Relaxed crystal structures

Cs2Si2S5 (I-42m), relaxed in r2SCAN+rVV10:
{"group": "I-42m", "cell": {"a": 10.72, "c": 9.538}, "sites": [["Cs", "8f", 0.2889, 0, 0], ["Si", "8i", 0.1172, 0.1172, 0.3705], ["S", "4e", 0, 0, 0.2371], ["S", "8g", 0.2318, 0, 0.5], ["S", "8i", 0.23, 0.23, 0.2554]]}

CsLiSiP2 (I-4m2), relaxed in r2SCAN+rVV10:
{"group": "I-4m2", "cell": {"a": 3.837, "c": 15.021}, "sites": [["Cs", "2a", 0, 0, 0], ["Si", "2c", 0, 0.5, 0.25], ["Li", "2d", 0, 0.5, 0.75], ["P", "4e", 0, 0, 0.3417]]}

Cs4Si5P4S6 (I-4), relaxed in r2SCAN+rVV10:
{"group": "I-4", "cell": {"a": 8.524, "c": 14.518}, "sites": [["Cs", "8g", 0.2545, 0.4011, 0.1406], ["Si", "8g", 0.1938, 0.915, 0.0871], ["Si", "2d", 0, 0.5, 0.75], ["P", "8g", 0.3774, 0.8086, 0.168], ["S", "8g", 0.278, 0.0936, -0.0082], ["S", "4e", 0, 0, 0.1698]]}

Cs2Si2S5 (C2), relaxed in r2SCAN+rVV10:
{"group": "C2", "cell": {"a": 11.107, "b": 5.265, "c": 8.453, "beta": 100.92}, "sites": [["Cs", "4c", 0.1293, 0, 0.3939], ["Si", "4c", 0.1418, 0.667, 0.9195], ["S", "4c", 0.0826, 0.503, 0.6989], ["S", "4c", 0.2784, -0.0585, 0.8735], ["S", "2a", 0, -0.1052, 0]]}

Cs2Si2S5 (R3), relaxed in r2SCAN+rVV10:
{"group": "R3", "cell": {"a": 11.37, "c": 15.267}, "sites": [["Cs", "3a", 0, 0, 0.82], ["Cs", "9b", 0.4594, 0.3848, 0.8716], ["Si", "9b", 0.2019, 0.0605, 0.0618], ["Si", "3a", 0, 0, 0.2507], ["S", "9b", 0.1417, 0.2016, 0.0135], ["S", "9b", 0.3937, 0.1212, 0.0195], ["S", "9b", 0.2012, 0.0592, 0.2028], ["S", "3a", 0, 0, 0.384]]}

K2Si2S5 (R3), relaxed in r2SCAN+rVV10:
{"group": "R3", "cell": {"a": 11.13, "c": 14.143}, "sites": [["K", "3a", 0, 0, 0.82], ["K", "9b", 0.4698, 0.4057, 0.8775], ["Si", "9b", 0.2075, 0.069, 0.0616], ["Si", "3a", 0, 0, 0.2648], ["S", "9b", 0.1388, 0.2066, 0.0099], ["S", "9b", 0.4072, 0.1472, 0.0161], ["S", "9b", 0.2046, 0.0616, 0.2131], ["S", "3a", 0, 0, 0.4094]]}

Cs2ZnSi2P4 (C222), relaxed in r2SCAN+rVV10:
{"group": "C222", "cell": {"a": 5.387, "b": 14.963, "c": 5.387}, "sites": [["Cs", "4k", 0.25, 0.25, 0.7529], ["Zn", "2a", 0, 0, 0], ["Si", "2b", 0, 0.5, 0], ["Si", "2d", 0, 0, 0.5], ["P", "8l", 0.2555, 0.0907, 0.2558]]}

Cs2Si2S5 (I-42m), relaxed in r2SCAN+rVV10:
{"group": "I-42m", "cell": {"a": 8.587, "c": 16.238}, "sites": [["Cs", "8i", 0.1914, 0.1914, 0.3495], ["Si", "8i", 0.1452, 0.1452, 0.0766], ["S", "4e", 0, 0, 0.1549], ["S", "8f", 0.2903, 0, 0], ["S", "8i", 0.2169, 0.2169, 0.6476]]}

Ar2P2S5 (I-4), relaxed in r2SCAN+rVV10:
{"group": "I-4", "cell": {"a": 8.338, "c": 14.959}, "sites": [["Ar", "8g", 0.2045, 0.4172, 0.1639], ["P", "8g", 0.1864, 0.9113, 0.0815], ["S", "8g", 0.3563, 0.8325, 0.1553], ["S", "8g", 0.2742, 0.0984, 1.0004], ["S", "4e", 0, 0, 0.1626]]}
